Relaxed structures: Ima2 Ca2Ga2O5(010) on R3c BiAlO3(11-20)

1 cell of Ca2Ga2O5(010) on 2 of BiAlO3(11-20), with [001] along [1-10-1]; the film is strained by +4.3% and +0.7% in the plane and −2.1% along its normal. The learned potential PET-MAD placed the film on the substrate, for up to three pairs of terminations. DFT then relaxed up to 6 Å on each side of the interface, with the rest of the substrate held and the rest of the film rigid, and the same atoms of each slab alone.

The strained slab of Ima2 Ca2Ga2O5(010) alone (28 Ca, 28 Ga and 70 O atoms), relaxed in r2SCAN+rVV10:
126
Lattice="5.3878 0 0 0.1457 15.1867 0 0 0 32" pbc="T T F"
O 4.446 13.592 6.713
O 4.255 5.908 6.775
O 2.51 2.102 7.262
O 0.378 11.329 7.612
Ca 3.36 11.871 7.646
O 0.656 7.999 7.702
Ga 0.83 2.106 7.817
Ca 3.285 4.126 7.832
Ca 3.082 7.508 7.835
Ca 3.284 0.076 7.866
Ga 0.233 6.119 7.919
Ga 0.378 13.279 7.887
O 0.104 3.676 8.237
O 0.108 0.552 8.279
Ga 0.818 9.711 8.283
O 2.728 9.764 8.43
O 2.005 13.413 8.783
O 1.841 5.854 8.89
O 4.662 13.245 9.438
O 4.525 6.192 9.466
O 5.304 9.7 9.971
O 2.9 0.418 10.229
O 2.948 3.742 10.225
Ga 3.414 9.73 10.19
Ca 0.393 4.261 10.418
Ca 0.496 15.117 10.438
Ga 3.073 5.742 10.547
Ga 3.168 13.52 10.533
Ca 0.515 7.591 10.712
Ca 0.548 11.803 10.723
Ga 3.305 2.074 10.923
O 2.855 8.123 10.872
O 2.944 11.374 10.876
O 5.184 2.095 11.198
O 1.659 5.732 11.824
O 1.736 13.636 11.815
O 4.336 5.678 12.005
O 4.421 13.678 12.001
O 2.472 2.09 12.626
Ga 0.585 2.088 12.908
O 0.231 8.04 12.921
O 0.259 11.327 12.919
Ca 3.136 7.527 13.151
Ca 3.189 11.835 13.152
Ga 0.37 5.888 13.271
Ga 0.443 13.479 13.27
Ca 3.117 4.243 13.388
Ca 3.208 15.119 13.39
O 0.158 0.446 13.62
O 0.185 3.733 13.623
Ga 0.657 9.681 13.633
O 2.545 9.684 13.915
O 1.732 6.07 14.612
O 1.799 13.296 14.617
O 4.492 13.296 14.65
O 4.426 6.071 14.655
O 5.238 9.684 15.351
O 2.852 0.446 15.647
O 2.88 3.734 15.645
Ga 3.351 9.681 15.633
Ca 0.423 4.242 15.878
Ca 0.515 15.12 15.876
Ga 3.064 5.885 15.995
Ga 3.137 13.482 15.997
Ca 0.442 7.526 16.116
Ca 0.496 11.836 16.113
O 2.925 8.04 16.346
O 2.952 11.327 16.348
Ga 3.279 2.088 16.359
O 5.165 2.09 16.641
O 4.42 5.703 17.342
O 4.499 13.664 17.337
O 1.726 5.702 17.375
O 1.805 13.664 17.38
O 2.472 2.09 18.077
Ga 0.585 2.088 18.359
O 0.231 8.04 18.372
O 0.259 11.327 18.37
Ca 3.136 7.527 18.602
Ca 3.189 11.835 18.604
Ga 0.37 5.888 18.722
Ga 0.443 13.479 18.721
Ca 3.117 4.243 18.839
Ca 3.208 15.119 18.841
O 0.158 0.446 19.071
O 0.185 3.733 19.074
Ga 0.657 9.681 19.085
O 2.545 9.684 19.366
O 1.732 6.07 20.063
O 4.426 6.071 20.106
O 1.799 13.296 20.068
O 4.492 13.296 20.101
O 5.253 9.683 20.798
O 2.757 0.516 21.088
O 2.836 3.762 21.101
Ga 3.373 9.671 21.08
Ca 0.454 4.212 21.279
Ca 0.559 15.163 21.278
Ga 3.073 5.916 21.463
Ga 3.13 13.372 21.456
Ca 0.428 7.507 21.576
Ca 0.474 11.857 21.587
Ga 3.312 2.117 21.792
O 2.961 8.009 21.768
O 3.007 11.35 21.768
O 5.207 2.095 22.041
O 4.507 5.578 22.609
O 4.521 13.866 22.592
O 1.85 5.811 23.148
O 1.843 13.481 23.065
O 2.634 2.144 23.552
Ga 0.725 2.107 23.726
O 0.146 8.136 23.724
O 0.142 11.247 23.738
Ga 0.257 5.658 24.125
Ca 3.329 7.657 24.137
Ga 0.265 13.748 24.099
Ga 0.872 9.688 24.19
Ca 3.344 11.713 24.158
Ca 3.11 15.098 24.224
Ca 3.221 4.267 24.328
O 0.577 0.419 24.395
O 0.351 3.729 24.438
O 2.554 9.69 24.752
O 4.316 5.982 25.296
O 4.297 13.476 25.251
